Relaxed structures: I41/amd YSi2(101) on Pnma NiSi(111)

5 cells of YSi2(101) on 4 of NiSi(111), with [15-1] along [2-1-1]; the film is strained by +4.5% and −2.8% in the plane and −0.4% along its normal. The learned potential PET-MAD placed the film on the substrate, for up to three pairs of terminations. DFT then relaxed up to 6 Å on each side of the interface, with the rest of the substrate held and the rest of the film rigid, and the same atoms of each slab alone.

The interface (80 Ni, 160 Si and 40 Y atoms), relaxed in r2SCAN+rVV10:
280
Lattice="10.3782 6.2264 0 -3.6339 12.4527 0 0 0 40.32" pbc="T T F"
Si 3.081 2.707 6.963
Si 1.264 8.934 6.963
Si 7.362 8.934 6.963
Si 5.545 15.16 6.963
Si 1.303 5.717 7.132
Si 7.401 5.717 7.132
Si -1.036 6.461 7.143
Si 5.062 6.461 7.143
Si -0.514 11.944 7.132
Si 5.584 11.944 7.132
Si -2.853 12.688 7.143
Si 3.245 12.688 7.143
Ni 2.897 7.371 7.155
Ni 8.995 7.371 7.155
Ni 1.08 13.598 7.155
Ni 7.178 13.598 7.155
Ni 3.524 4.868 7.404
Ni 1.707 11.094 7.404
Ni 7.805 11.094 7.404
Ni 5.988 17.32 7.404
Si -0.727 3.432 7.534
Si 5.37 3.432 7.534
Si -2.544 9.659 7.534
Si 3.553 9.659 7.534
Ni 1.428 3.71 8.271
Ni -0.389 9.936 8.271
Ni 5.708 9.936 8.271
Ni 3.891 16.163 8.271
Ni 0.57 7.452 8.591
Ni 6.668 7.452 8.591
Ni -1.246 13.678 8.591
Ni 4.851 13.678 8.591
Si 2.829 7.802 9.335
Si 8.927 7.802 9.335
Si 1.012 14.028 9.335
Si 7.11 14.028 9.335
Ni -1.576 6.249 9.503
Ni 4.521 6.249 9.503
Ni -3.393 12.476 9.503
Ni 2.704 12.476 9.503
Si 3.125 4.47 9.65
Si 0.68 5.456 9.686
Si 6.778 5.456 9.686
Si 1.308 10.696 9.65
Si 7.406 10.696 9.65
Si -1.137 11.682 9.686
Si 4.961 11.682 9.686
Si 5.589 16.923 9.65
Ni -0.721 3.718 9.902
Ni 5.376 3.718 9.902
Ni -2.538 9.944 9.902
Ni 3.56 9.944 9.902
Si 0.983 2.192 10.048
Si -0.834 8.418 10.048
Si 5.264 8.418 10.048
Si 3.447 14.644 10.048
Ni 3.217 2.489 10.821
Ni 1.4 8.715 10.821
Ni 7.498 8.715 10.821
Ni 5.681 14.942 10.821
Ni 2.368 6.234 11.056
Ni 8.466 6.234 11.056
Ni 0.551 12.46 11.056
Ni 6.649 12.46 11.056
Si 0.335 0.31 11.783
Si -1.482 6.536 11.783
Si 4.616 6.536 11.783
Si 2.799 12.763 11.783
Ni 0.227 5.009 11.994
Ni 6.324 5.009 11.994
Ni -1.59 11.235 11.994
Ni 4.508 11.235 11.994
Si 4.916 3.246 12.137
Si 3.099 9.472 12.137
Si 9.196 9.472 12.137
Si 7.38 15.698 12.137
Si 2.475 4.249 12.197
Si 0.658 10.476 12.197
Si 6.756 10.476 12.197
Si 4.939 16.702 12.197
Ni 1.067 2.486 12.34
Ni -0.75 8.712 12.34
Ni 5.347 8.712 12.34
Ni 3.53 14.939 12.34
Si 0.959 7.185 12.551
Si 7.056 7.185 12.551
Si -0.858 13.411 12.551
Si 5.239 13.411 12.551
Ni 3.204 7.484 13.243
Ni 9.305 7.476 13.289
Ni 1.375 13.718 13.286
Ni 7.489 13.697 13.286
Ni 4.194 5.003 13.515
Ni 2.351 11.23 13.511
Ni 6.646 17.439 13.536
Ni 8.471 11.22 13.58
Si 4.635 11.554 14.237
Si 0.308 5.339 14.325
Si 6.44 5.27 14.279
Si -1.468 11.516 14.257
Ni 2.038 3.79 14.458
Ni 0.215 9.968 14.5
Ni 6.331 10.018 14.458
Ni 4.511 16.214 14.538
Si 0.626 2.039 14.633
Si 4.925 8.26 14.574
Si 2.455 9.238 14.642
Si 3.094 14.486 14.59
Si 4.268 3.036 14.735
Si -1.192 8.188 14.676
Si 8.535 9.209 14.715
Si 6.736 15.431 14.694
Ni 5.333 13.68 14.849
Si 2.76 5.969 14.95
Ni 7.161 7.44 14.856
Ni 1.052 7.487 14.862
Ni -0.76 13.71 14.854
Si 8.883 5.92 15.049
Si 0.909 12.126 15.012
Si 7.109 12.207 15.114
Ni 5.006 6.265 15.695
Ni -2.867 12.488 15.722
Ni 3.142 12.452 15.663
Ni 4.153 10.022 15.904
Ni -0.166 3.779 16.01
Ni -1.015 6.288 15.985
Ni -1.945 9.974 15.973
Ni 5.963 3.794 16.103
Si 2.106 4.266 16.707
Si 6.441 10.23 16.729
Ni 2.096 8.883 16.916
Si 0.296 10.268 16.869
Si 4.565 16.528 16.91
Ni 3.807 2.705 17.05
Si 4.304 8.029 17.016
Si 2.346 14.171 16.964
Ni 6.223 14.974 16.985
Si -0.05 1.783 17.129
Ni 2.73 6.439 17.148
Ni 8.1 8.697 17.075
Si 4.819 13.146 17.102
Si 6.717 6.844 17.181
Si -1.236 13.351 17.2
Ni 8.932 6.259 17.27
Si -1.905 8.086 17.273
Ni 0.956 12.492 17.267
Ni 7.092 12.482 17.433
Si 6.976 17.215 17.375
Si 4.575 4.92 17.542
Si 0.568 7.374 17.463
Si 2.725 11.019 17.521
Si 8.727 10.876 17.584
Ni 0.462 5.214 18.004
Ni 4.934 11.005 18.088
Ni -1.3 11.257 18.082
Ni 1.565 2.843 18.367
Ni 6.739 4.923 18.444
Ni 3.813 14.889 18.413
Ni 5.962 8.583 18.478
Ni -0.662 8.702 19.143
Si 1.761 13.427 19.269
Si 5.367 6.543 19.438
Si 8.079 8.854 19.511
Y 3.421 8.954 19.641
Si 7.82 13.504 19.616
Y 2.583 5.153 19.706
Y 0.925 0.773 19.786
Si 3.569 2.473 19.818
Si -0.168 3.822 19.755
Y 5.989 16.351 19.813
Si -0.32 6.325 19.933
Y 4.877 12.902 19.942
Si 6.142 10.324 19.951
Si -1.204 10.734 20.202
Si 3.197 15.486 20.488
Si 7.102 5.389 20.741
Si 0.926 9.95 20.769
Si 8.743 7.072 20.977
Si 2.474 11.732 20.985
Si 1.292 7.572 21.147
Si 2.072 2.836 21.689
Si 3.492 6.772 21.775
Si 4.659 10.524 21.793
Si 6.483 14.14 21.763
Si -2.783 11.357 21.864
Y 7.622 11.399 22.25
Y 6.212 7.75 22.271
Y 4.874 3.96 22.379
Y -0.027 12.509 22.366
Y -1.207 8.742 22.455
Y 1.318 5.413 23.335
Y -0.02 1.588 23.373
Y 2.592 9.171 23.394
Y 3.994 12.938 23.383
Y 5.306 16.584 23.377
Si 2.763 2.612 23.959
Si 4.121 6.4 24.003
Si 5.466 10.144 23.959
Si 6.835 13.833 24.029
Si -2.17 11.259 24.062
Si 6.24 5.401 24.53
Si -1.416 6.596 24.501
Si 7.592 9.128 24.469
Si 1.258 14.106 24.496
Si -0.059 10.347 24.602
Si -0.991 4.318 24.906
Si 8.038 6.809 24.906
Si 0.358 8.054 24.906
Si 1.707 11.79 24.906
Si 3.056 15.526 24.906
Si 1.135 3.358 25.519
Si 2.484 7.094 25.519
Si 3.833 10.83 25.519
Si 5.182 14.566 25.519
Si 6.531 18.301 25.519
Y 4.012 4.234 26.166
Y 5.361 7.97 26.166
Y -2.32 9.215 26.166
Y 6.71 11.705 26.166
Y -0.971 12.951 26.166
Y 0.26 5.9 27.114
Y 9.289 8.391 27.114
Y 1.609 9.636 27.114
Y 2.958 13.372 27.114
Y 4.307 17.108 27.114
Si 1.787 3.041 27.759
Si 3.135 6.777 27.759
Si 4.484 10.512 27.759
Si -3.196 11.758 27.759
Si 5.833 14.248 27.759
Si 5.261 5.812 28.377
Si 6.61 9.547 28.377
Si -1.07 10.793 28.377
Si 7.959 13.283 28.377
Si 0.279 14.528 28.377
Si 5.732 3.498 28.708
Si 7.081 7.234 28.708
Si -0.6 8.479 28.708
Si 8.43 10.97 28.708
Si 0.749 12.215 28.708
Si 0.159 3.807 29.265
Si 9.188 6.297 29.265
Si 1.508 7.543 29.265
Si 2.856 11.278 29.265
Si 4.205 15.014 29.265
Y 3.073 4.651 29.95
Y 4.422 8.387 29.95
Y 5.77 12.123 29.95
Y -1.91 13.368 29.95
Y 7.119 15.858 29.95
Y 6.922 5.08 30.945
Y -0.758 6.325 30.945
Y 8.271 8.816 30.945
Y 0.591 10.061 30.945
Y 1.94 13.797 30.945
Si 0.781 3.479 31.465
Si 9.811 5.97 31.465
Si 2.13 7.215 31.465
Si 3.479 10.951 31.465
Si 4.828 14.687 31.465
Si 2.956 2.506 32.255
Si 4.305 6.242 32.255
Si 5.654 9.978 32.255
Si -2.027 11.223 32.255
Si 7.002 13.714 32.255
Si 4.788 3.928 32.759
Si 6.137 7.664 32.759
Si -1.544 8.909 32.759
Si 7.486 11.399 32.759
Si -0.195 12.645 32.759
Si -0.742 4.082 33.19
Si 8.288 6.572 33.19
Si 0.607 7.817 33.19
Si 1.956 11.553 33.19
Si 3.305 15.289 33.19
Y 0.557 1.42 33.454
Y 1.906 5.156 33.454
Y 3.255 8.892 33.454
Y 4.604 12.628 33.454
Y 5.953 16.363 33.454

The strained slab of I41/amd YSi2(101) alone (80 Si and 40 Y atoms), relaxed in r2SCAN+rVV10:
120
Lattice="10.3782 6.2264 0 -3.6339 12.4527 0 0 0 26.88" pbc="T T F"
Y 0.964 1.276 6.618
Y 2.313 5.011 6.617
Y 3.662 8.747 6.618
Y 5.011 12.483 6.618
Y 6.36 16.219 6.618
Si 3.615 2.319 6.885
Si 4.964 6.055 6.885
Si 6.313 9.791 6.885
Si -1.368 11.036 6.885
Si 7.662 13.527 6.885
Si 7.121 4.998 7.355
Si -0.56 6.244 7.355
Si 8.469 8.734 7.356
Si 0.789 9.979 7.355
Si 2.138 13.715 7.355
Si -0.07 3.919 7.805
Si 8.959 6.409 7.805
Si 1.279 7.654 7.805
Si 2.628 11.39 7.805
Si 3.976 15.125 7.805
Si 2.089 2.942 8.609
Si 3.439 6.678 8.609
Si 4.787 10.414 8.609
Si -2.893 11.659 8.609
Si 6.136 14.15 8.609
Y 4.975 3.844 9.137
Y 6.324 7.58 9.138
Y -1.356 8.825 9.137
Y 7.673 11.316 9.137
Y -0.007 12.561 9.137
Y -0.178 1.764 10.127
Y 1.171 5.5 10.127
Y 2.52 9.236 10.127
Y 3.869 12.971 10.128
Y 5.218 16.707 10.128
Si 2.738 2.636 10.816
Si 4.087 6.372 10.816
Si 5.436 10.107 10.816
Si -2.245 11.353 10.816
Si 6.785 13.843 10.816
Si 6.204 5.391 11.352
Si -1.476 6.636 11.353
Si 7.553 9.126 11.353
Si -0.128 10.372 11.353
Si 1.222 14.107 11.352
Si -1.038 4.338 11.704
Si 7.991 6.829 11.704
Si 0.311 8.074 11.704
Si 1.66 11.81 11.704
Si 3.009 15.545 11.704
Si 1.088 3.378 12.318
Si 2.437 7.114 12.318
Si 3.786 10.85 12.318
Si 5.135 14.585 12.318
Si 6.484 18.321 12.318
Y 3.965 4.254 12.965
Y 5.314 7.989 12.965
Y -2.367 9.235 12.965
Y 6.663 11.725 12.965
Y -1.018 12.97 12.965
Y 0.213 5.92 13.913
Y 9.242 8.41 13.913
Y 1.562 9.656 13.913
Y 2.911 13.391 13.913
Y 4.26 17.127 13.913
Si 1.74 3.061 14.558
Si 3.088 6.796 14.558
Si 4.437 10.532 14.558
Si -3.243 11.777 14.558
Si 5.786 14.268 14.558
Si 5.214 5.831 15.176
Si 6.563 9.567 15.176
Si -1.117 10.812 15.176
Si 7.912 13.303 15.176
Si 0.232 14.548 15.176
Si 5.685 3.518 15.506
Si 7.034 7.254 15.506
Si -0.647 8.499 15.506
Si 8.382 10.99 15.506
Si 0.702 12.235 15.506
Si 0.112 3.826 16.064
Si 9.141 6.317 16.064
Si 1.46 7.562 16.064
Si 2.809 11.298 16.064
Si 4.158 15.034 16.064
Y 3.026 4.671 16.748
Y 4.375 8.407 16.748
Y 5.723 12.143 16.748
Y -1.957 13.388 16.748
Y 7.072 15.878 16.748
Y 6.875 5.1 17.744
Y -0.805 6.345 17.744
Y 8.224 8.836 17.744
Y 0.544 10.081 17.744
Y 1.892 13.817 17.744
Si 0.734 3.499 18.264
Si 9.764 5.99 18.264
Si 2.083 7.235 18.264
Si 3.432 10.971 18.264
Si 4.781 14.707 18.264
Si 2.909 2.526 19.054
Si 4.258 6.262 19.054
Si 5.607 9.998 19.054
Si -2.074 11.243 19.054
Si 6.955 13.734 19.054
Si 4.741 3.948 19.558
Si 6.09 7.683 19.558
Si -1.591 8.929 19.558
Si 7.439 11.419 19.558
Si -0.242 12.665 19.558
Si -0.789 4.101 19.989
Si 8.241 6.592 19.989
Si 0.56 7.837 19.989
Si 1.909 11.573 19.989
Si 3.258 15.309 19.989
Y 0.51 1.44 20.253
Y 1.859 5.176 20.253
Y 3.208 8.912 20.253
Y 4.557 12.647 20.253
Y 5.906 16.383 20.253
